Relaxed point defects in Er2Pt2O7 (Fd-3m)

Each is one defect in a periodic cell, named by the atoms that it adds and removes. Nearby atoms may have rearranged, and its site needn't be the most stable one. Unless it was free, the lattice is the bulk crystal's, which may come from another functional.

One Pt vacancy (Er16O56Pt15, charge -4), loosely relaxed in r2SCAN:
87
Lattice="0 10.1155 0 -10.1155 0 0 0 0 10.1155" pbc="T T T"
Er -5.057 5.057 -0.001
Er -2.54 7.574 0.001
Er 0 10.113 -0.001
O -1.269 3.79 0.936
O -6.323 8.844 0.935
O -3.815 3.446 1.221
O -6.668 6.299 1.221
O -3.802 6.312 1.24
O -6.042 1.249 1.251
O -8.857 1.257 1.258
O -1.586 1.258 1.259
O -8.864 4.072 1.252
O -0.932 6.32 1.268
O -8.856 8.528 1.258
O -3.793 9.182 1.269
O -6.308 3.806 1.603
O -1.259 8.855 1.587
Pt -5.033 2.518 2.518
Er -0.002 2.538 2.54
Pt -7.595 5.081 2.52
Pt -0.001 7.587 2.527
Er -7.574 10.111 2.54
Pt -2.526 10.113 2.527
Er -2.658 5.055 2.658
Er -5.058 7.453 2.66
O -3.815 1.221 3.444
O -8.894 6.297 3.444
O -4.038 3.719 3.719
O -6.395 6.075 3.721
O -1.268 0.931 3.791
O -6.307 1.6 3.807
O -8.513 3.806 3.807
O -1.24 3.8 3.803
O -1.222 6.665 3.815
O -9.182 8.844 3.791
O -6.313 8.874 3.803
O -3.449 8.892 3.815
O -3.72 6.392 4.037
O -8.863 1.25 4.073
Pt -2.518 7.595 5.03
Pt -7.596 2.517 5.082
Er -2.66 2.658 5.055
Er -0.001 5.056 5.057
Er -7.457 7.454 5.056
Er -5.057 10.114 5.058
Pt 0 10.112 5.056
O -1.252 8.861 6.042
O -6.393 3.717 6.076
O -6.668 1.219 6.299
O -3.802 1.238 6.312
O -0.931 1.266 6.323
O -8.893 3.445 6.299
O -8.875 6.311 6.311
O -1.603 6.306 6.306
O -3.808 8.509 6.307
O -8.847 9.181 6.323
O -3.72 4.036 6.394
O -6.077 6.394 6.394
O -1.221 3.815 6.669
O -6.299 8.892 6.668
Er -5.056 2.657 7.456
Er -7.455 5.055 7.453
Er -2.539 0 7.573
Pt -0.001 2.526 7.589
Pt -2.519 5.03 7.595
Er -10.113 7.573 7.575
Pt -5.084 7.596 7.597
Pt -7.587 10.112 7.589
O -8.857 1.257 8.526
O -3.809 6.305 8.509
O -6.322 0.931 8.845
O -9.182 3.791 8.845
O -1.259 1.582 8.856
O -6.313 3.801 8.875
O -3.449 3.813 8.892
O -1.252 6.041 8.863
O -6.301 6.664 8.892
O -8.531 8.854 8.856
O -4.072 8.862 8.863
O -1.258 8.855 8.857
O -3.792 1.267 9.179
O -8.848 6.322 9.18
Er -7.575 2.538 10.113
Pt -2.526 2.526 10.114
Pt -0.001 5.054 10.114
Pt -7.588 7.587 10.114
Pt -5.058 10.112 10.114

One interstitial Er atom (Er17O56Pt16, charge +3), loosely relaxed in r2SCAN:
89
Lattice="0 10.1155 0 -10.1155 0 0 0 0 10.1155" pbc="T T T"
Pt -2.538 2.556 0.009
Pt -7.559 7.577 0.008
O -1.243 3.815 0.895
O -6.299 8.871 0.895
O -0.859 6.422 1.162
O -3.692 9.256 1.163
O -5.991 1.206 1.263
O -8.845 1.269 1.269
O -1.586 1.304 1.261
O -3.85 3.486 1.323
O -8.908 4.124 1.262
O -6.629 6.263 1.321
O -3.793 6.322 1.264
O -8.81 8.528 1.262
O -1.209 8.905 1.582
O -6.463 3.651 1.687
Er -2.132 5.169 2.414
Er -4.944 7.983 2.416
Pt -2.481 0.03 2.513
Er -0.008 2.48 2.546
Er -5.045 5.07 2.518
Pt -10.084 7.633 2.513
Er -7.635 10.106 2.546
Pt -5.095 2.385 2.567
Pt -7.73 5.02 2.566
O -3.792 1.205 3.462
O -8.91 6.322 3.462
O -1.265 0.936 3.81
O -6.355 1.51 3.826
O -8.604 3.76 3.825
O -1.276 3.805 3.78
O -1.244 6.69 3.769
O -9.179 8.849 3.81
O -6.31 8.839 3.781
O -3.424 8.871 3.77
O -4.217 3.651 3.936
O -6.464 5.897 3.935
O -8.86 1.254 4.143
O -3.851 6.265 4.1
Pt -2.538 7.577 5.03
Pt -7.605 2.509 5.077
Er -2.507 2.512 5.073
Er -0.008 5.04 5.106
Er -7.602 7.608 5.073
Er -5.075 10.107 5.106
Pt -0.007 10.107 5.067
Pt -5.094 5.021 5.202
O -1.283 8.832 5.964
O -6.354 3.76 6.075
O -6.673 1.255 6.331
O -3.798 1.27 6.316
O -0.932 1.252 6.332
O -8.861 3.441 6.331
O -8.845 6.317 6.316
O -1.586 6.323 6.281
O -3.791 8.529 6.281
O -8.862 9.182 6.333
O -3.792 4.124 6.381
O -5.991 6.323 6.381
O -1.265 3.775 6.649
O -6.34 8.85 6.649
Er -2.51 0.02 7.565
Er -5.075 2.48 7.595
Pt -0.008 2.518 7.594
Er -7.635 5.04 7.594
Pt -2.48 5.071 7.556
Er -10.094 7.604 7.565
Pt -5.043 7.635 7.555
Pt -7.597 10.107 7.594
O -3.693 6.423 8.444
O -8.863 1.252 8.519
O -3.425 3.817 8.832
O -1.209 6.004 8.795
O -6.298 6.691 8.83
O -4.111 8.906 8.795
O -1.238 8.877 8.823
O -6.34 0.937 8.851
O -1.284 1.621 8.87
O -9.178 3.775 8.851
O -6.31 3.805 8.862
O -8.493 8.832 8.87
O -3.792 1.305 9.172
O -8.81 6.323 9.172
Er -4.945 5.171 9.719
Er -10.095 0.02 10.097
Pt -5.043 0.03 10.068
Er -7.603 2.512 10.093
Pt -10.085 5.071 10.066
Er -2.465 7.65 10.05

One interstitial Er atom (Er17O56Pt16, charge +2, atomic moments summing to 0.9 μB), loosely relaxed in r2SCAN:
89
Lattice="0 10.1155 0 -10.1155 0 0 0 0 10.1155" pbc="T T T"
Pt -2.538 2.557 0.007
Pt -7.558 7.577 0.007
O -1.248 3.815 0.896
O -6.298 8.867 0.896
O -6.008 1.199 1.249
O -8.917 4.103 1.246
O -0.864 6.415 1.168
O -3.699 9.251 1.169
O -8.849 1.265 1.27
O -1.585 1.305 1.264
O -3.842 3.499 1.312
O -6.617 6.272 1.311
O -3.797 6.319 1.272
O -8.81 8.531 1.264
O -1.213 8.902 1.571
O -6.462 3.651 1.673
Er -2.144 5.165 2.418
Er -4.949 7.971 2.419
Pt -2.481 0.028 2.515
Er -0.002 2.486 2.546
Er -5.059 5.056 2.538
Pt -10.088 7.634 2.515
Er -7.629 10.114 2.546
Pt -5.086 2.383 2.556
Pt -7.732 5.027 2.555
O -3.784 1.203 3.469
O -8.912 6.331 3.47
O -1.263 0.939 3.81
O -6.354 1.507 3.826
O -8.608 3.761 3.825
O -1.273 3.805 3.78
O -1.247 6.687 3.769
O -6.309 8.843 3.78
O -9.176 8.852 3.81
O -3.427 8.869 3.77
O -4.199 3.651 3.935
O -6.462 5.917 3.935
O -8.861 1.254 4.143
O -3.844 6.271 4.098
Pt -2.538 7.577 5.03
Pt -7.603 2.512 5.077
Er -2.515 2.517 5.071
Er -0.002 5.038 5.1
Er -7.597 7.6 5.071
Er -5.077 10.114 5.101
Pt -0.008 10.107 5.066
Pt -5.083 5.031 5.21
O -1.283 8.832 5.97
O -6.35 3.764 6.078
O -6.666 1.253 6.335
O -3.798 1.264 6.317
O -0.936 1.255 6.331
O -8.863 3.45 6.334
O -8.851 6.317 6.317
O -1.584 6.32 6.28
O -3.794 8.531 6.28
O -8.86 9.179 6.331
O -3.774 4.1 6.388
O -6.012 6.34 6.387
O -1.26 3.776 6.648
O -6.338 8.855 6.648
Er -2.513 0.019 7.566
Er -5.072 2.486 7.588
Pt -0.009 2.52 7.594
Er -7.629 5.042 7.588
Pt -2.477 5.067 7.559
Er -10.097 7.602 7.566
Pt -5.047 7.637 7.559
Pt -7.594 10.106 7.595
O -3.698 6.416 8.446
O -8.862 1.253 8.52
O -6.339 0.94 8.847
O -9.175 3.775 8.846
O -3.425 3.818 8.835
O -1.214 6.023 8.798
O -6.297 6.688 8.834
O -4.093 8.902 8.799
O -1.237 8.879 8.823
O -1.283 1.613 8.869
O -6.309 3.805 8.86
O -8.502 8.832 8.869
O -3.795 1.305 9.171
O -8.811 6.319 9.171
Er -4.947 5.168 9.731
Er -10.096 0.019 10.099
Pt -5.047 0.026 10.064
Er -7.601 2.513 10.099
Pt -10.09 5.066 10.063
Er -2.468 7.646 10.053

One interstitial Pt atom (Er16O56Pt17, charge +2), loosely relaxed in r2SCAN:
89
Lattice="0 10.1155 0 -10.1155 0 0 0 0 10.1155" pbc="T T T"
Pt -2.541 2.551 0.021
O -1.277 3.833 0.93
O -6.294 8.792 0.903
O -6.735 6.228 1.114
O -3.744 6.323 1.234
O -0.866 6.416 1.219
O -8.83 8.543 1.243
O -3.755 9.171 1.221
O -5.984 1.148 1.313
O -8.857 1.266 1.27
O -1.599 1.274 1.265
O -8.951 4.132 1.291
O -3.677 3.247 1.541
O -1.221 8.877 1.593
O -6.581 3.468 1.777
Pt -4.782 4.8 2.13
Er -0.013 2.498 2.55
Pt -7.662 5.019 2.496
Pt -10.05 7.638 2.528
Er -5.019 7.71 2.506
Er -7.615 10.092 2.517
Pt -2.511 10.092 2.521
Er -2.175 5.215 2.554
Pt -5.106 2.299 2.666
O -8.74 6.406 3.442
O -3.807 1.113 3.513
O -6.06 5.798 3.495
O -1.291 0.929 3.807
O -8.561 3.818 3.824
O -1.246 3.799 3.831
O -6.313 8.823 3.788
O -3.425 8.779 3.753
O -9.177 8.901 3.802
O -6.411 1.478 3.859
O -1.138 6.698 3.853
O -8.882 1.292 4.138
O -4.255 3.448 4.117
O -3.669 6.216 4.163
Pt -0.014 0.026 5.071
Pt -7.611 2.538 5.077
Er -2.495 2.509 5.11
Pt -5.032 5.016 5.102
Er -10.098 5.052 5.11
Pt -2.494 7.576 5.072
Er -7.643 7.699 5.103
Er -5.064 10.099 5.105
O -6.366 3.829 6.02
O -1.265 8.875 6.004
O -5.976 6.422 6.174
O -8.873 3.471 6.332
O -1.573 6.327 6.341
O -8.856 6.363 6.311
O -3.771 8.546 6.279
O -8.853 9.226 6.324
O -6.665 1.308 6.358
O -3.809 1.268 6.352
O -0.936 1.263 6.353
O -3.855 4.159 6.449
O -6.35 8.911 6.638
O -1.292 3.801 6.681
Er -7.656 5.053 7.547
Pt -5.065 7.66 7.495
Pt -7.606 0.04 7.602
Er -2.534 0.024 7.59
Er -5.079 2.52 7.608
Pt -0.02 2.546 7.601
Pt -2.521 5.091 7.604
Er -0.007 7.625 7.582
O -3.726 6.468 8.432
O -8.877 1.286 8.528
O -6.428 6.747 8.675
O -6.354 3.837 8.848
O -1.249 6.026 8.839
O -8.553 8.896 8.843
O -4.14 8.892 8.798
O -6.348 0.947 8.891
O -1.305 1.643 8.854
O -9.2 3.808 8.856
O -3.483 3.874 8.935
O -1.267 8.885 8.852
O -8.881 6.346 9.146
O -3.812 1.297 9.202
Er -5.115 5.332 9.701
Er -0.002 0.034 10.109
Er -7.618 2.526 10.099
Pt -0.005 5.084 10.095
Pt -7.624 7.602 10.069
Er -2.477 7.646 10.081
Pt -5.055 10.104 10.104

One interstitial Pt atom (Er16O56Pt17, charge +3, atomic moments summing to 1 μB), loosely relaxed in r2SCAN:
89
Lattice="0 10.1155 0 -10.1155 0 0 0 0 10.1155" pbc="T T T"
Pt -2.539 2.55 0.017
O -1.28 3.833 0.93
O -6.297 8.795 0.902
O -6.747 6.236 1.133
O -3.749 6.311 1.245
O -0.861 6.414 1.217
O -8.827 8.537 1.243
O -3.758 9.174 1.224
O -5.966 1.153 1.32
O -8.852 1.27 1.27
O -1.6 1.271 1.26
O -8.953 4.133 1.289
O -3.682 3.244 1.529
O -1.222 8.876 1.6
O -6.561 3.499 1.777
Pt -4.797 4.786 2.126
Er -0.018 2.493 2.55
Pt -7.672 5.019 2.496
Pt -10.051 7.638 2.526
Er -5.023 7.717 2.512
Er -7.62 10.09 2.523
Pt -2.51 10.091 2.519
Er -2.163 5.216 2.552
Pt -5.103 2.305 2.669
O -8.734 6.411 3.429
O -3.812 1.113 3.499
O -6.068 5.789 3.497
O -1.294 0.927 3.807
O -8.559 3.819 3.826
O -1.249 3.799 3.833
O -6.315 8.828 3.79
O -3.424 8.782 3.755
O -9.181 8.899 3.802
O -6.407 1.484 3.862
O -1.134 6.699 3.853
O -8.882 1.292 4.141
O -4.247 3.47 4.102
O -3.693 6.225 4.163
Pt -0.017 0.022 5.069
Pt -7.612 2.538 5.081
Er -2.485 2.504 5.12
Pt -5.031 5.013 5.104
Er -10.099 5.051 5.115
Pt -2.492 7.573 5.067
Er -7.646 7.705 5.106
Er -5.069 10.096 5.112
O -6.364 3.83 6.019
O -1.268 8.869 5.998
O -5.958 6.429 6.161
O -3.809 1.27 6.347
O -8.874 3.469 6.333
O -1.576 6.326 6.339
O -8.853 6.361 6.309
O -3.768 8.538 6.278
O -8.856 9.231 6.326
O -6.667 1.308 6.36
O -0.93 1.261 6.355
O -3.85 4.161 6.447
O -6.351 8.908 6.641
O -1.288 3.801 6.687
Er -7.663 5.05 7.548
Pt -5.064 7.66 7.493
Pt -7.604 0.037 7.606
Er -2.532 0.023 7.59
Er -5.078 2.517 7.613
Pt -0.022 2.545 7.604
Pt -2.517 5.088 7.605
Er -0.005 7.626 7.58
O -3.719 6.472 8.423
O -8.876 1.286 8.524
O -6.431 6.751 8.67
O -1.246 6.017 8.835
O -8.546 8.893 8.847
O -4.153 8.89 8.802
O -6.347 0.945 8.896
O -1.302 1.641 8.856
O -9.207 3.81 8.852
O -6.355 3.838 8.854
O -3.483 3.873 8.933
O -1.268 8.882 8.855
O -3.807 1.291 9.201
O -8.882 6.344 9.15
Er -5.109 5.339 9.682
Er -0.001 0.034 10.108
Er -7.627 2.523 10.089
Pt -0.008 5.081 10.094
Pt -7.623 7.599 10.069
Er -2.477 7.644 10.084
Pt -5.054 10.105 10.106

O in place of one Er atom (Er15O57Pt16, charge +1, atomic moments summing to 1.8 μB), loosely relaxed in r2SCAN:
88
Lattice="0 10.1155 0 -10.1155 0 0 0 0 10.1155" pbc="T T T"
Pt -5.076 0.002 0
Pt -10.113 5.039 0
O -9.789 0.333 0.333
O -1.28 3.798 0.923
O -6.316 8.835 0.923
O -8.993 1.12 1.119
O -6.065 1.262 1.255
O -3.808 3.443 1.254
O -8.853 4.05 1.256
O -6.672 6.308 1.254
O -3.79 6.325 1.258
O -0.916 6.296 1.278
O -3.818 9.199 1.278
O -1.752 1.389 1.39
O -8.725 8.364 1.39
O -6.329 3.787 1.592
O -1.356 8.759 1.749
Pt -5.089 2.515 2.514
Er -0.079 2.55 2.542
Pt -7.6 5.028 2.514
Er -2.552 5.066 2.525
Er -5.048 7.564 2.525
Pt -0.004 7.57 2.537
Er -7.566 10.036 2.542
Pt -2.545 10.11 2.537
O -3.806 1.256 3.428
O -8.859 6.309 3.43
O -1.28 0.924 3.797
O -6.329 1.575 3.782
O -8.54 3.787 3.783
O -4.141 3.778 3.777
O -1.273 3.794 3.79
O -6.337 5.975 3.778
O -1.27 6.665 3.79
O -9.191 8.835 3.798
O -6.32 8.843 3.79
O -3.45 8.845 3.79
O -8.853 1.262 4.044
O -3.795 6.32 4.136
Pt -10.111 0.004 5.038
Pt -7.596 2.519 5.026
Pt -5.07 5.046 5.046
Er -2.545 2.532 5.074
Er -0.013 5.07 5.08
Er -7.582 7.571 5.075
Pt -2.52 7.595 5.072
Er -5.044 10.104 5.079
O -6.336 3.78 5.977
O -1.249 8.865 5.983
O -6.67 1.262 6.307
O -3.791 1.262 6.316
O -0.91 1.283 6.292
O -8.854 3.445 6.307
O -3.796 4.14 6.321
O -8.853 6.324 6.316
O -5.975 6.319 6.321
O -1.592 6.326 6.325
O -3.789 8.523 6.324
O -8.832 9.204 6.293
O -1.27 3.799 6.659
O -6.314 8.846 6.659
Er -2.463 0.002 7.646
Er -5.046 2.527 7.564
Pt -0.003 2.541 7.568
Er -7.589 5.07 7.564
Pt -2.522 5.071 7.592
Pt -5.043 7.592 7.591
Er -10.113 7.652 7.647
Pt -7.574 10.112 7.568
O -8.738 1.377 8.384
O -3.791 6.324 8.518
O -1.376 1.743 8.741
O -8.373 8.739 8.741
O -6.313 0.922 8.831
O -9.194 3.802 8.831
O -6.322 3.794 8.847
O -3.448 3.79 8.849
O -6.325 6.667 8.849
O -1.304 8.811 8.81
O -1.252 5.981 8.862
O -4.133 8.862 8.862
O -3.819 1.276 9.197
O -8.839 6.296 9.197
Er -7.577 2.539 10.015
Pt -2.54 2.528 10.112
Er -5.037 5.078 10.101
Pt -7.587 7.576 10.112
Er -2.463 7.652 10.114

O in place of one Er atom (Er15O57Pt16, charge +3), loosely relaxed in r2SCAN:
88
Lattice="0 10.1155 0 -10.1155 0 0 0 0 10.1155" pbc="T T T"
Pt -5.074 0.003 0.002
Pt -10.112 5.041 0.002
O -9.791 0.327 0.328
O -1.275 3.8 0.926
O -6.315 8.84 0.927
O -8.982 1.133 1.136
O -6.045 1.263 1.26
O -3.798 3.429 1.253
O -8.852 4.072 1.26
O -6.686 6.316 1.253
O -3.796 6.318 1.254
O -0.912 6.302 1.268
O -3.813 9.203 1.268
O -1.754 1.387 1.38
O -8.728 8.36 1.381
O -6.322 3.794 1.606
O -1.36 8.755 1.749
Pt -2.534 0 2.523
Pt -5.08 2.514 2.513
Er -0.062 2.55 2.55
Pt -7.601 5.034 2.514
Er -2.547 5.069 2.526
Er -5.046 7.567 2.526
Pt 0 7.581 2.523
Er -7.565 10.053 2.55
O -3.802 1.253 3.414
O -8.862 6.312 3.414
O -1.276 0.921 3.797
O -6.325 1.587 3.791
O -8.528 3.79 3.79
O -4.149 3.782 3.779
O -1.271 3.794 3.795
O -6.333 5.965 3.779
O -1.268 6.687 3.776
O -9.194 8.839 3.798
O -6.321 8.844 3.795
O -3.428 8.848 3.776
O -8.852 1.263 4.059
O -3.792 6.322 4.137
Pt -10.11 0.005 5.039
Pt -7.602 2.513 5.034
Er -2.547 2.527 5.066
Pt -5.064 5.05 5.052
Er -0.008 5.072 5.068
Er -7.588 7.568 5.066
Pt -2.517 7.597 5.066
Er -5.042 10.107 5.068
O -6.336 3.779 5.975
O -1.251 8.864 5.977
O -6.687 1.256 6.316
O -3.799 1.263 6.312
O -0.912 1.276 6.295
O -8.859 3.428 6.316
O -3.793 4.147 6.325
O -8.852 6.317 6.312
O -5.969 6.322 6.325
O -1.599 6.317 6.312
O -3.797 8.516 6.312
O -8.839 9.203 6.295
O -1.263 3.787 6.695
O -6.329 8.851 6.695
Pt -7.589 0 7.58
Er -5.047 2.527 7.569
Pt 0 2.526 7.579
Er -7.589 5.068 7.569
Pt -2.517 5.069 7.593
Pt -5.047 7.598 7.593
Er -0.011 7.637 7.633
Er -2.478 10.104 7.632
O -8.737 1.378 8.355
O -3.802 6.313 8.486
O -1.372 1.752 8.744
O -8.365 8.743 8.745
O -6.319 0.921 8.842
O -9.194 3.796 8.841
O -1.324 8.791 8.79
O -6.324 3.791 8.851
O -3.433 3.785 8.852
O -1.251 5.97 8.859
O -6.331 6.682 8.851
O -4.144 8.864 8.859
O -3.815 1.273 9.196
O -8.843 6.3 9.196
Er -7.572 2.544 10.051
Pt -2.534 2.528 10.113
Er -5.044 5.071 10.105
Pt -7.587 7.581 10.113
Er -2.474 7.641 10.108

O in place of one Er atom (Er15O57Pt16, charge -1), loosely relaxed in r2SCAN:
88
Lattice="0 10.1155 0 -10.1155 0 0 0 0 10.1155" pbc="T T T"
Pt -5.056 0.01 0.008
Pt -2.544 2.555 0.003
Er -5.065 5.058 0.002
Pt 0 5.069 0.009
Pt -7.568 7.58 0.003
O -0.985 9.136 0.486
O -1.288 3.838 0.922
O -6.286 8.837 0.923
O -3.791 6.333 1.249
O -8.792 1.334 1.338
O -5.992 1.268 1.265
O -3.81 3.476 1.266
O -8.857 4.134 1.265
O -6.647 6.315 1.267
O -0.906 6.338 1.294
O -3.785 9.219 1.292
O -1.763 1.465 1.447
O -8.661 8.361 1.446
O -6.326 3.799 1.593
O -1.198 8.926 1.877
Er -7.638 0.002 2.473
Pt -5.082 2.541 2.525
Er -0.008 2.487 2.473
Pt -7.583 5.043 2.525
Er -2.526 5.073 2.521
Er -5.051 7.599 2.521
Pt -2.573 0.068 2.582
Pt -10.057 7.551 2.583
O -3.842 1.279 3.467
O -8.846 6.282 3.469
O -1.294 0.963 3.843
O -6.329 1.601 3.797
O -8.523 3.796 3.797
O -4.136 3.803 3.787
O -1.273 3.812 3.797
O -6.321 5.989 3.786
O -1.27 6.66 3.801
O -9.162 8.831 3.843
O -6.313 8.852 3.797
O -3.464 8.854 3.8
O -8.852 1.272 4.123
O -3.797 6.327 4.124
Pt -10.114 0.012 5.052
Er -5.08 0.001 5.073
Pt -7.594 2.531 5.05
Er -2.538 2.561 5.063
Er -0.009 5.045 5.072
Pt -5.06 5.066 5.054
Er -7.565 7.587 5.063
Pt -2.528 7.596 5.066
O -1.257 8.868 5.938
O -6.325 3.799 5.99
O -6.669 1.275 6.328
O -3.818 1.292 6.3
O -0.921 1.284 6.302
O -8.851 3.455 6.328
O -3.799 4.143 6.321
O -8.834 6.307 6.301
O -5.982 6.326 6.321
O -1.584 6.312 6.302
O -3.814 8.54 6.301
O -8.842 9.205 6.303
O -1.275 3.79 6.667
O -6.334 8.849 6.666
Pt -7.588 0.004 7.586
Er -2.495 0.059 7.615
Er -5.07 2.54 7.59
Pt -0.005 2.535 7.585
Er -7.586 5.054 7.59
Pt -2.525 5.071 7.58
Er -10.066 7.631 7.615
Pt -5.055 7.6 7.58
O -8.731 1.394 8.389
O -3.809 6.316 8.499
O -1.517 8.609 8.472
O -1.391 1.722 8.74
O -8.401 8.733 8.74
O -6.309 0.917 8.844
O -9.209 3.816 8.844
O -3.461 3.802 8.835
O -6.322 6.661 8.835
O -6.329 3.795 8.858
O -1.252 5.969 8.853
O -4.157 8.874 8.852
O -3.823 1.297 9.197
O -8.828 6.302 9.199
Er -2.512 7.614 10.01
Er -7.663 2.462 10.102

O in place of one Er atom (Er15O57Pt16, charge -3), loosely relaxed in r2SCAN:
88
Lattice="0 10.1155 0 -10.1155 0 0 0 0 10.1155" pbc="T T T"
Pt -5.065 0.018 0.01
Pt -2.549 2.563 0.006
Pt -10.107 5.061 0.008
Pt -7.563 7.576 0.004
O -1.026 9.117 0.438
O -1.286 3.837 0.923
O -6.292 8.839 0.924
O -5.993 1.275 1.268
O -3.817 3.498 1.27
O -8.85 4.134 1.269
O -6.627 6.308 1.27
O -3.792 6.331 1.261
O -0.896 6.307 1.304
O -3.823 9.23 1.309
O -8.774 1.352 1.357
O -8.675 8.394 1.438
O -1.741 1.463 1.453
O -6.327 3.798 1.583
O -1.367 8.762 1.814
Pt -5.079 2.548 2.528
Er -0.027 2.473 2.459
Pt -7.577 5.047 2.528
Er -2.519 5.076 2.518
Er -5.047 7.606 2.517
Er -7.654 10.099 2.458
Pt -2.575 0.059 2.583
Pt -10.066 7.552 2.579
O -3.826 1.303 3.492
O -8.822 6.3 3.489
O -1.286 0.955 3.838
O -6.322 1.6 3.795
O -8.525 3.803 3.796
O -4.132 3.81 3.789
O -1.268 3.812 3.798
O -6.314 5.993 3.789
O -1.272 6.644 3.81
O -9.167 8.839 3.835
O -3.48 8.85 3.81
O -6.314 8.857 3.797
O -8.844 1.281 4.127
O -3.795 6.329 4.127
Pt -10.109 0.014 5.049
Pt -7.582 2.542 5.046
Er -5.067 0.003 5.073
Er -2.524 2.553 5.064
Pt -5.055 5.07 5.054
Er -0.006 5.057 5.072
Er -7.57 7.599 5.063
Pt -2.525 7.598 5.069
O -1.249 8.874 5.924
O -6.316 3.806 5.993
O -6.646 1.284 6.313
O -3.802 1.29 6.314
O -0.92 1.289 6.303
O -8.839 3.477 6.315
O -3.794 4.146 6.315
O -8.833 6.32 6.312
O -5.977 6.331 6.316
O -1.574 6.313 6.299
O -3.81 8.548 6.3
O -8.833 9.203 6.301
O -1.275 3.805 6.647
O -6.318 8.849 6.648
Pt -7.58 0.008 7.579
Er -5.067 2.537 7.592
Pt -0.002 2.544 7.58
Er -7.587 5.057 7.592
Pt -2.524 5.077 7.577
Pt -5.046 7.6 7.578
Er -2.468 0.086 7.657
Er -10.037 7.657 7.652
O -8.765 1.359 8.435
O -1.597 8.525 8.376
O -3.813 6.31 8.512
O -6.306 0.93 8.834
O -1.344 1.679 8.786
O -9.194 3.819 8.834
O -3.47 3.803 8.819
O -6.319 6.653 8.822
O -8.446 8.782 8.787
O -6.329 3.795 8.856
O -1.245 5.958 8.858
O -4.165 8.88 8.861
O -3.826 1.305 9.2
O -8.819 6.298 9.197
Er -2.483 7.64 10.045
Er -7.681 2.443 10.078
Er -5.059 5.065 10.114

O in place of one Er atom (Er15O57Pt16, charge +2, atomic moments summing to 0.9 μB), loosely relaxed in r2SCAN:
88
Lattice="0 10.1155 0 -10.1155 0 0 0 0 10.1155" pbc="T T T"
Pt -5.075 0.003 0.002
Pt -10.111 5.04 0.002
O -9.797 0.326 0.382
O -1.273 3.796 0.924
O -6.319 8.842 0.925
O -8.981 1.133 1.142
O -3.796 3.424 1.248
O -6.692 6.32 1.247
O -6.069 1.262 1.258
O -8.853 4.047 1.258
O -3.796 6.319 1.252
O -0.918 6.299 1.273
O -3.815 9.196 1.272
O -1.757 1.389 1.377
O -8.725 8.358 1.378
O -6.323 3.793 1.593
O -1.36 8.755 1.752
Pt -2.541 0 2.527
Pt -5.086 2.513 2.511
Pt -7.602 5.03 2.511
Er -2.549 5.071 2.527
Pt -10.114 7.574 2.528
Er -5.043 7.566 2.527
Er -0.065 2.552 2.557
Er -7.563 10.049 2.557
O -3.805 1.253 3.422
O -8.862 6.31 3.423
O -1.277 0.927 3.794
O -6.323 1.586 3.789
O -8.529 3.792 3.789
O -4.14 3.78 3.774
O -1.27 3.795 3.794
O -6.335 5.976 3.774
O -1.265 6.676 3.782
O -9.188 8.837 3.795
O -6.319 8.845 3.794
O -3.438 8.851 3.781
O -8.852 1.262 4.052
O -3.794 6.321 4.131
Pt -10.111 0.004 5.038
Pt -7.6 2.515 5.03
Pt -5.067 5.049 5.047
Er -2.551 2.531 5.068
Er -0.012 5.075 5.073
Er -7.584 7.565 5.068
Pt -2.52 7.595 5.066
Er -5.039 10.104 5.073
O -6.337 3.779 5.974
O -1.252 8.863 5.98
O -6.68 1.254 6.312
O -3.794 1.26 6.317
O -0.918 1.279 6.295
O -8.862 3.434 6.312
O -3.796 4.137 6.325
O -8.856 6.321 6.317
O -5.978 6.319 6.325
O -1.599 6.319 6.317
O -3.796 8.515 6.317
O -8.836 9.197 6.296
O -1.266 3.793 6.678
O -6.322 8.849 6.678
Er -5.049 2.527 7.562
Pt -0.004 2.537 7.571
Er -7.588 5.067 7.562
Pt -2.519 5.071 7.594
Pt -5.043 7.596 7.593
Er -0.015 7.641 7.635
Pt -7.579 10.111 7.571
Er -2.474 10.099 7.634
O -8.736 1.379 8.353
O -3.801 6.314 8.502
O -1.375 1.759 8.748
O -8.357 8.741 8.748
O -6.317 0.926 8.835
O -9.189 3.798 8.834
O -6.32 3.795 8.846
O -1.301 8.814 8.809
O -3.433 3.781 8.852
O -1.252 5.984 8.861
O -6.334 6.682 8.851
O -4.131 8.863 8.861
O -3.816 1.272 9.196
O -8.842 6.3 9.197
Er -7.572 2.543 10.035
Pt -2.533 2.525 10.111
Er -5.041 5.074 10.101
Pt -7.588 7.584 10.11
Er -2.467 7.648 10.106
